Relaxed structures: C2/m NbAs2(20-1) on F-43m BeTe(110)

5 cells of NbAs2(20-1) on 5 of BeTe(110), with [1-12] along [1-1-2]; the film is strained by +0.1% and −3.6% in the plane and +1.1% along its normal. The learned potential PET-MAD placed the film on the substrate, for up to three pairs of terminations. DFT then relaxed up to 6 Å on each side of the interface, with the rest of the substrate held and the rest of the film rigid, and the same atoms of each slab alone.

The interface (60 As, 50 Be, 30 Nb and 50 Te atoms), relaxed in r2SCAN+rVV10:
190
Lattice="3.9915 5.6448 0 -11.9745 11.2897 0 0 0 46.08" pbc="T T F"
Te 0.005 1.301 6.894
Te -3.986 6.946 6.894
Te 0.005 6.946 6.894
Te -7.978 12.591 6.894
Te -3.986 12.591 6.894
Be -1.991 2.413 7.535
Be -5.982 8.058 7.535
Be -1.991 8.058 7.535
Be -9.974 13.702 7.535
Be -5.982 13.702 7.535
Be 0.002 0.013 8.975
Be -3.989 5.658 8.975
Be 0.002 5.658 8.975
Be -7.981 11.303 8.975
Be -3.989 11.303 8.975
Te -1.993 4.237 9.058
Te 1.998 4.237 9.058
Te -9.976 9.882 9.058
Te -5.985 9.882 9.058
Te -1.993 9.882 9.058
Te 0.002 1.399 11.022
Be -1.994 2.812 11.049
Te -3.99 7.044 11.022
Te 0.002 7.044 11.022
Be -5.985 8.457 11.049
Be -1.994 8.457 11.049
Te -7.981 12.689 11.022
Te -3.99 12.689 11.022
Be -9.977 14.102 11.049
Be -5.985 14.102 11.049
Be 0 0 13.019
Te -1.996 4.234 13.019
Te 1.996 4.234 13.019
Be -3.992 5.645 13.019
Be 0 5.645 13.019
Te -9.979 9.879 13.019
Te -5.987 9.879 13.019
Te -1.996 9.879 13.019
Be -7.983 11.29 13.019
Be -3.992 11.29 13.019
Te 0 1.411 15.015
Be -1.996 2.822 15.015
Be 1.996 2.822 15.015
Te -3.992 7.056 15.015
Te 0 7.056 15.015
Be -5.987 8.467 15.015
Be -1.996 8.467 15.015
Te -7.983 12.701 15.015
Te -3.992 12.701 15.015
Be -5.987 14.112 15.015
Be 0 0 17.01
Te -1.996 4.234 17.01
Te 1.996 4.234 17.01
Be -3.992 5.645 17.01
Be 0 5.645 17.01
Te -9.979 9.879 17.01
Te -5.987 9.879 17.01
Te -1.996 9.879 17.01
Be -7.983 11.29 17.01
Be -3.992 11.29 17.01
Te 0 1.411 19.006
Be -1.996 2.822 19.006
Be 1.996 2.822 19.006
Te -3.992 7.056 19.006
Te 0 7.056 19.006
Be -5.987 8.467 19.006
Be -1.996 8.467 19.006
Te -7.983 12.701 19.006
Te -3.992 12.701 19.006
Be -5.987 14.112 19.006
Te -1.972 9.958 20.94
Te 1.978 4.185 20.996
Te -1.961 4.252 20.995
Be 3.947 5.63 21.039
Be -3.93 5.662 20.976
Be 0.031 5.657 20.995
Te -9.972 9.889 21.03
Te -6.031 9.873 20.964
Be -7.985 11.323 21.029
Be -4.022 11.276 21.016
Be -6.043 8.301 22.806
Be 1.884 2.697 22.943
Te 0.026 7.149 22.931
Te -3.927 7.191 22.864
Be -1.902 8.55 22.863
Be -2.01 2.897 23.021
Te -7.947 12.746 23.045
Be -5.931 14.075 23.007
Te -0.121 1.345 23.079
Te -4.02 12.555 23.105
Te -5.997 9.645 24.739
Te 1.684 4.106 24.829
Te -9.919 10.117 24.801
Te -2.061 4.525 24.889
Be -0.025 5.782 24.898
Te -1.684 10.005 24.874
Be -3.84 6.088 24.978
Be -7.742 11.296 25.013
Be 3.714 5.442 25.058
Be -3.942 10.846 25.08
As -3.319 7.168 26.986
As 0.021 6.167 27.114
As -1.251 2.447 27.249
As -6.479 8.351 27.195
As -7.104 11.69 27.173
As 3.312 5.111 27.259
As -9.698 9.419 27.311
As -3.83 10.541 27.325
As -10.112 12.692 27.322
As -0.574 9.301 27.458
Nb 0.951 3.785 27.929
Nb -2.271 4.809 27.894
Nb -5.514 6.022 27.99
Nb -4.755 12.769 28.008
Nb -7.949 13.967 28.062
Nb -1.384 7.393 29.02
Nb -4.534 8.591 29.036
Nb 1.881 6.342 29.114
Nb -7.716 9.774 29.057
Nb -10.887 10.877 29.194
As 0.135 1.956 29.652
As -3.037 3.019 29.655
As -2.26 9.786 29.685
As -5.449 10.934 29.718
As -8.672 12.111 29.718
As -0.435 5.042 29.885
As -3.633 6.188 29.89
As -6.824 7.354 29.888
As -6.008 14.103 29.934
As 2.751 3.963 29.96
As 1.752 6.125 31.833
As -1.444 7.24 31.808
As -4.634 8.365 31.809
As -7.821 9.513 31.826
As -11.017 10.651 31.863
As 0.381 2.509 32.036
As -2.812 3.638 32.036
As -2.014 10.412 32.036
As -5.207 11.541 32.036
As -8.4 12.67 32.036
Nb -0.541 4.872 32.648
Nb -3.734 6.001 32.648
Nb -6.927 7.13 32.648
Nb -6.129 13.904 32.648
Nb -9.322 15.033 32.648
Nb -0.346 0.657 33.78
Nb 0.452 7.43 33.78
Nb -2.741 8.559 33.78
Nb -5.934 9.688 33.78
Nb -9.127 10.817 33.78
As -1.269 3.021 34.392
As -0.47 9.795 34.392
As -3.664 10.924 34.392
As -6.857 12.053 34.392
As -10.05 13.182 34.392
As 1.36 5.064 34.611
As -1.833 6.193 34.611
As -5.026 7.322 34.611
As -8.22 8.451 34.611
As -7.421 15.225 34.611
As -0.454 0.458 36.502
As 0.344 7.232 36.502
As -2.849 8.361 36.502
As -6.042 9.49 36.502
As -9.235 10.619 36.502
As -1.015 3.596 36.71
As -4.208 4.725 36.71
As -3.41 11.499 36.71
As -6.603 12.628 36.71
As -9.796 13.757 36.71
Nb 1.244 4.832 37.316
Nb -1.949 5.961 37.316
Nb -5.142 7.09 37.316
Nb -8.336 8.219 37.316
Nb -7.537 14.993 37.316
Nb -1.749 1.791 38.448
Nb -0.951 8.565 38.448
Nb -4.144 9.694 38.448
Nb -7.338 10.823 38.448
Nb -10.531 11.952 38.448
As 0.479 2.997 39.1
As -2.715 4.126 39.1
As -1.916 10.9 39.1
As -5.11 12.029 39.1
As -8.303 13.158 39.1
As 3.164 5.09 39.246
As -0.029 6.22 39.246
As -3.223 7.348 39.246
As -6.416 8.477 39.246
As -9.609 9.606 39.246

The strained slab of C2/m NbAs2(20-1) alone (60 As and 30 Nb atoms), relaxed in r2SCAN+rVV10:
90
Lattice="3.9915 5.6448 0 -11.9745 11.2897 0 0 0 25.6" pbc="T T F"
As 3.162 5.062 6.768
As -0.031 6.191 6.768
As -3.224 7.32 6.768
As -6.418 8.449 6.768
As -9.611 9.578 6.768
As -1.365 2.598 6.858
As -0.566 9.372 6.858
As -3.76 10.501 6.858
As -6.953 11.63 6.858
As -10.146 12.759 6.858
Nb 0.874 3.802 7.542
Nb -2.319 4.931 7.542
Nb -5.512 6.06 7.542
Nb -4.714 12.834 7.542
Nb -7.907 13.963 7.542
Nb 1.857 6.385 8.698
Nb -1.337 7.514 8.698
Nb -4.53 8.643 8.698
Nb -7.723 9.772 8.698
Nb -10.916 10.901 8.698
As 0.142 1.976 9.246
As -3.051 3.105 9.246
As -2.253 9.879 9.246
As -5.446 11.008 9.246
As -8.639 12.137 9.246
As 2.765 3.994 9.47
As -0.429 5.123 9.47
As -3.622 6.252 9.47
As -6.815 7.381 9.47
As -6.017 14.155 9.47
As 1.753 6.173 11.415
As -1.44 7.302 11.415
As -4.633 8.431 11.415
As -7.827 9.56 11.415
As -11.02 10.689 11.415
As 0.384 2.562 11.619
As -2.809 3.691 11.619
As -2.011 10.464 11.619
As -5.204 11.593 11.619
As -8.398 12.722 11.619
Nb 2.655 3.796 12.232
Nb -0.538 4.925 12.232
Nb -3.731 6.054 12.232
Nb -6.925 7.183 12.232
Nb -6.126 13.957 12.232
Nb -0.344 0.709 13.363
Nb 0.455 7.483 13.363
Nb -2.739 8.612 13.363
Nb -5.932 9.741 13.363
Nb -9.125 10.87 13.363
As -1.266 3.074 13.976
As -0.468 9.847 13.976
As -3.661 10.976 13.976
As -6.854 12.105 13.976
As -10.048 13.234 13.976
As 1.362 5.117 14.194
As -1.831 6.245 14.194
As -5.024 7.375 14.194
As -8.217 8.503 14.194
As -7.419 15.277 14.194
As -0.452 0.511 16.086
As 0.347 7.284 16.086
As -2.847 8.413 16.086
As -6.04 9.542 16.086
As -9.233 10.671 16.086
As -1.012 3.649 16.293
As -4.206 4.778 16.293
As -3.407 11.552 16.293
As -6.601 12.681 16.293
As -9.794 13.81 16.293
Nb 1.246 4.885 16.899
Nb -1.947 6.013 16.899
Nb -5.14 7.143 16.899
Nb -8.333 8.271 16.899
Nb -7.535 15.045 16.899
Nb -1.747 1.844 18.031
Nb -0.949 8.617 18.031
Nb -4.142 9.746 18.031
Nb -7.335 10.876 18.031
Nb -10.528 12.005 18.031
As 0.481 3.05 18.684
As -2.712 4.179 18.684
As -1.914 10.952 18.684
As -5.107 12.081 18.684
As -8.3 13.21 18.684
As 3.166 5.143 18.829
As -0.027 6.272 18.829
As -3.22 7.401 18.829
As -6.413 8.53 18.829
As -9.607 9.659 18.829
